Relaxed structures: Pm-3m SrTiO3(110) on F-43m ZnTe(110)

4 cells of SrTiO3(110) on 3 of ZnTe(110), with [001] along [1-1-2]; the film is strained by −4.5% and −4.5% in the plane and +3.0% along its normal. The learned potential PET-MAD placed the film on the substrate, for up to three pairs of terminations. DFT then relaxed up to 6 Å on each side of the interface, with the rest of the substrate held and the rest of the film rigid, and the same atoms of each slab alone.

The interface (84 O, 28 Sr, 27 Te, 28 Ti and 27 Zn atoms), relaxed in r2SCAN+rVV10:
194
Lattice="4.303 6.0853 0 -8.606 6.0853 0 0 0 51.84" pbc="T T F"
Te -2.155 4.4 6.591
Te 2.148 4.4 6.591
Te -2.155 10.485 6.591
Zn -4.308 5.62 7.319
Zn -0.005 5.62 7.319
Zn -4.308 11.705 7.319
Zn -2.153 3.059 8.852
Zn 2.15 3.059 8.852
Zn -2.153 9.144 8.852
Te -0.003 1.528 8.957
Te -4.306 7.613 8.957
Te -0.003 7.614 8.957
Te -2.151 4.547 11.06
Te 2.152 4.547 11.06
Zn -4.302 6.075 11.104
Zn 0.001 6.075 11.104
Te -2.151 10.633 11.06
Zn -4.302 12.16 11.104
Te 0 1.521 13.226
Zn -2.151 3.043 13.226
Zn 2.151 3.043 13.226
Te -4.303 7.607 13.226
Te 0 7.607 13.226
Zn -2.151 9.128 13.226
Zn 0 0 15.378
Te -6.454 4.564 15.378
Te -2.151 4.564 15.378
Te 2.151 4.564 15.378
Zn -4.303 6.085 15.378
Zn 0 6.085 15.378
Te 0 1.521 17.529
Zn -2.151 3.043 17.529
Zn 2.151 3.043 17.529
Te -4.303 7.607 17.529
Te 0 7.607 17.529
Zn -2.151 9.128 17.529
Te 2.132 4.576 19.612
Zn -4.296 12.121 19.649
Te -2.149 4.58 19.662
Zn -4.287 6.103 19.705
Zn -0.022 6.138 19.71
Te -2.133 10.635 19.732
Zn -6.377 8.977 21.607
Te 0.003 1.512 21.744
Zn -2.113 2.989 21.735
Te -4.209 7.529 21.928
Te -0.071 7.72 21.873
Zn -2.271 9.311 22.043
Zn 0.082 5.609 23.343
Te 2.241 4.361 23.68
Zn 3.969 6.231 23.946
Te -1.993 4.264 24.033
Zn -4.118 5.86 24.027
Te -6.632 4.915 24.133
O -3.491 6.3 25.836
O 3.303 6.465 25.838
O 1.07 2.959 26.133
O -0.849 9.115 26.115
O 0.739 5.681 26.655
O -3.564 8.758 26.769
Sr -5.522 10.172 26.925
Sr -1.29 6.983 26.982
Ti -2.125 9.953 26.974
Ti -0.011 3.92 27.084
Ti 2.076 6.994 27.096
O -1.429 2.64 27.214
Sr -3.359 4.103 27.212
O -5.649 5.629 27.233
Sr -7.683 6.985 27.241
Ti -4.392 7.076 27.204
O 0.734 7.786 28.435
O -5.611 8.046 28.41
O -1.266 4.984 28.479
O 2.874 6.239 28.519
O -3.557 10.844 28.49
O -3.39 6.531 28.58
O 0.845 3.513 28.672
O -1.452 9.338 28.653
O -3.449 4.083 29.783
O -7.773 7.129 29.784
Ti -6.636 8.633 29.944
Ti -0.196 8.589 29.895
Ti -4.451 11.595 29.927
Sr -1.271 2.518 29.961
Sr -5.567 5.542 29.968
Ti -2.274 5.553 29.958
Sr 0.891 5.603 30.026
Sr -3.418 8.63 30.023
O -1.279 7.104 30.15
O -5.588 10.146 30.141
O -1.285 4.748 31.339
O -5.594 7.793 31.32
O 0.924 7.908 31.341
O -3.379 10.947 31.344
O 0.87 3.235 31.408
O -3.44 6.285 31.385
O 3.06 6.375 31.369
O -1.231 9.415 31.401
O -1.262 2.527 32.786
Sr -3.413 4.048 32.786
Ti -0.186 4.048 32.786
O -5.565 5.57 32.786
O 0.889 5.57 32.786
Sr -7.716 7.091 32.786
Ti -4.489 7.091 32.786
Sr -1.262 7.091 32.786
Ti 1.965 7.091 32.786
O -3.413 8.613 32.786
Sr -5.565 10.134 32.786
Ti -2.338 10.134 32.786
O 0.889 3.288 34.208
O -1.262 4.809 34.208
O -3.413 6.33 34.208
O 3.041 6.33 34.208
O -5.565 7.852 34.208
O 0.889 7.852 34.208
O -1.262 9.373 34.208
O -3.413 10.894 34.208
Sr -1.262 2.527 35.629
O -3.413 4.048 35.629
Sr -5.565 5.57 35.629
Ti -2.338 5.57 35.629
Sr 0.889 5.57 35.629
O -7.716 7.091 35.629
O -1.262 7.091 35.629
Ti -6.641 8.612 35.629
Sr -3.413 8.613 35.629
Ti -0.186 8.612 35.629
O -5.565 10.134 35.629
Ti -4.489 11.655 35.629
O 0.889 3.288 37.05
O -1.262 4.809 37.05
O -3.413 6.33 37.05
O 3.041 6.33 37.05
O -5.565 7.852 37.05
O 0.889 7.852 37.05
O -1.262 9.373 37.05
O -3.413 10.894 37.05
O -1.262 2.527 38.471
Sr -3.413 4.048 38.471
Ti -0.186 4.048 38.471
O -5.565 5.57 38.471
O 0.889 5.57 38.471
Sr -7.716 7.091 38.471
Ti -4.489 7.091 38.471
Sr -1.262 7.091 38.471
Ti 1.965 7.091 38.471
O -3.413 8.613 38.471
Sr -5.565 10.134 38.471
Ti -2.338 10.134 38.471
O 0.889 3.288 39.893
O -1.262 4.809 39.893
O -3.413 6.33 39.893
O 3.041 6.33 39.893
O -5.565 7.852 39.893
O 0.889 7.852 39.893
O -1.262 9.373 39.893
O -3.413 10.894 39.893
Sr -1.241 2.514 41.267
O -3.441 4.069 41.329
Ti -2.286 5.535 41.328
Sr -5.544 5.557 41.267
Sr 0.911 5.557 41.267
O -7.743 7.111 41.329
O -1.289 7.111 41.329
Ti -6.589 8.578 41.328
Sr -3.392 8.6 41.267
Ti -0.134 8.578 41.328
O -5.592 10.154 41.329
Ti -4.437 11.62 41.328
O 0.804 3.35 42.672
O -3.499 6.392 42.672
O 2.955 6.392 42.672
O -1.348 9.435 42.672
O -1.298 4.836 42.767
O -5.601 7.878 42.767
O 0.853 7.878 42.767
O -3.45 10.921 42.767
Sr -3.351 4.007 44.056
Sr -7.654 7.05 44.056
Sr -1.2 7.05 44.056
Sr -5.503 10.092 44.056
Ti 0.03 3.898 44.247
Ti -4.273 6.941 44.247
Ti 2.182 6.941 44.247
Ti -2.121 9.984 44.247
O -1.421 2.644 44.485
O -5.724 5.686 44.485
O 0.73 5.686 44.485
O -3.573 8.729 44.485
O 1.194 3.074 45.248
O -3.109 6.116 45.248
O 3.345 6.116 45.248
O -0.958 9.159 45.248

The strained slab of Pm-3m SrTiO3(110) alone (84 O, 28 Sr and 28 Ti atoms), relaxed in r2SCAN+rVV10:
140
Lattice="4.303 6.0853 0 -8.606 6.0853 0 0 0 33.6" pbc="T T F"
O 1.177 3.08 7.192
O -3.126 6.123 7.192
O 3.329 6.123 7.192
O -0.975 9.165 7.192
O -1.439 2.648 7.947
O -5.742 5.69 7.947
O 0.714 5.69 7.951
O -3.59 8.733 7.95
Ti 0.01 3.905 8.182
Ti -4.293 6.948 8.182
Ti 2.162 6.948 8.182
Ti -2.141 9.991 8.182
Sr -3.369 4.013 8.368
Sr -7.672 7.055 8.368
Sr -1.218 7.055 8.369
Sr -5.521 10.098 8.369
O -1.31 4.838 9.654
O -5.613 7.881 9.654
O 0.842 7.882 9.654
O -3.461 10.925 9.654
O 0.787 3.352 9.765
O -3.515 6.396 9.765
O 2.942 6.4 9.765
O -1.362 9.441 9.765
O -3.453 4.072 11.097
Ti -2.298 5.537 11.097
O -7.755 7.114 11.098
O -1.302 7.115 11.094
Ti -6.601 8.58 11.097
Ti -0.146 8.58 11.097
O -5.606 10.158 11.093
Ti -4.449 11.622 11.097
Sr -1.255 2.517 11.156
Sr -5.558 5.56 11.155
Sr 0.896 5.56 11.154
Sr -3.406 8.603 11.154
O -1.261 4.805 12.515
O -5.564 7.848 12.515
O 0.889 7.846 12.515
O -3.414 10.888 12.515
O 0.896 3.279 12.562
O -3.407 6.321 12.562
O 3.047 6.321 12.562
O -1.256 9.364 12.562
O -1.256 2.518 13.955
Sr -3.408 4.04 13.955
Ti -0.181 4.04 13.955
O -5.559 5.561 13.955
O 0.895 5.561 13.955
Sr -7.711 7.082 13.955
Ti -4.484 7.082 13.955
Sr -1.256 7.082 13.955
Ti 1.971 7.082 13.955
O -3.408 8.604 13.955
Sr -5.559 10.125 13.955
Ti -2.332 10.125 13.955
O 0.895 3.279 15.376
O -1.256 4.8 15.376
O -3.408 6.322 15.376
O 3.047 6.322 15.376
O -5.559 7.843 15.376
O 0.895 7.843 15.376
O -1.256 9.364 15.376
O -3.408 10.886 15.376
Sr -1.256 2.518 16.797
O -3.408 4.04 16.797
Sr -5.559 5.561 16.797
Ti -2.332 5.561 16.797
Sr 0.895 5.561 16.797
O -7.711 7.082 16.797
O -1.256 7.082 16.797
Ti -6.635 8.604 16.797
Sr -3.408 8.604 16.797
Ti -0.181 8.604 16.797
O -5.559 10.125 16.797
Ti -4.484 11.646 16.797
O 0.895 3.279 18.219
O -1.256 4.8 18.219
O -3.408 6.322 18.219
O 3.047 6.322 18.219
O -5.559 7.843 18.219
O 0.895 7.843 18.219
O -1.256 9.364 18.219
O -3.408 10.886 18.219
O -1.256 2.518 19.64
Sr -3.408 4.04 19.64
Ti -0.181 4.04 19.64
O -5.559 5.561 19.64
O 0.895 5.561 19.64
Sr -7.711 7.082 19.64
Ti -4.484 7.082 19.64
Sr -1.256 7.082 19.64
Ti 1.971 7.082 19.64
O -3.408 8.604 19.64
Sr -5.559 10.125 19.64
Ti -2.332 10.125 19.64
O 0.895 3.279 21.061
O -1.256 4.8 21.061
O -3.408 6.322 21.061
O 3.047 6.322 21.061
O -5.559 7.843 21.061
O 0.895 7.843 21.061
O -1.256 9.364 21.061
O -3.408 10.886 21.061
Sr -1.235 2.505 22.435
Sr -5.538 5.548 22.435
Sr 0.916 5.548 22.435
Sr -3.387 8.591 22.435
O -3.435 4.06 22.498
Ti -2.28 5.526 22.497
O -7.738 7.102 22.498
O -1.284 7.102 22.498
Ti -6.583 8.569 22.497
Ti -0.129 8.569 22.497
O -5.586 10.145 22.498
Ti -4.432 11.611 22.497
O 0.809 3.341 23.84
O -3.494 6.383 23.84
O 2.961 6.383 23.84
O -1.342 9.426 23.84
O -1.292 4.827 23.936
O -5.595 7.869 23.936
O 0.859 7.869 23.936
O -3.444 10.912 23.936
Sr -3.345 3.998 25.225
Sr -7.648 7.041 25.225
Sr -1.194 7.041 25.225
Sr -5.497 10.084 25.225
Ti 0.036 3.889 25.415
Ti -4.267 6.932 25.415
Ti 2.187 6.932 25.415
Ti -2.116 9.975 25.415
O -1.415 2.635 25.654
O -5.718 5.678 25.654
O 0.736 5.677 25.654
O -3.567 8.72 25.654
O 1.199 3.065 26.416
O -3.104 6.107 26.416
O 3.351 6.107 26.416
O -0.952 9.15 26.416
